Relaxed crystal structures

Nb2NiAs (P21/m), relaxed in r2SCAN:
{"group": "P2_1/m", "cell": {"a": 5.116, "b": 3.607, "c": 7.087, "beta": 109.91}, "sites": [["Nb", "2e", 0.1907, 0.25, 0.4288], ["Nb", "2e", 0.1946, 0.25, 0.9202], ["Ni", "2e", 0.6512, 0.25, 0.2863], ["As", "2e", 0.6457, 0.25, 0.784]]}

Rh2SnAs (P21/c), relaxed in r2SCAN:
{"group": "P2_1/c", "cell": {"a": 7.416, "b": 6.405, "c": 5.682, "beta": 90.16}, "sites": [["Rh", "4e", 0.1007, 0.2027, 0.4966], ["Rh", "4e", 0.3384, 0.7086, 0.0044], ["Sn", "4e", 0.3823, 0.1004, 0.2066], ["As", "4e", 0.1232, 0.5648, 0.3057]]}

Rh2SnAs (P-6m2), relaxed in r2SCAN:
{"group": "P-6m2", "cell": {"a": 3.8, "c": 5.623}, "sites": [["Rh", "2g", 0, 0, 0.2347], ["As", "1c", "1/3", "2/3", 0], ["Sn", "1f", "2/3", "1/3", 0.5]]}
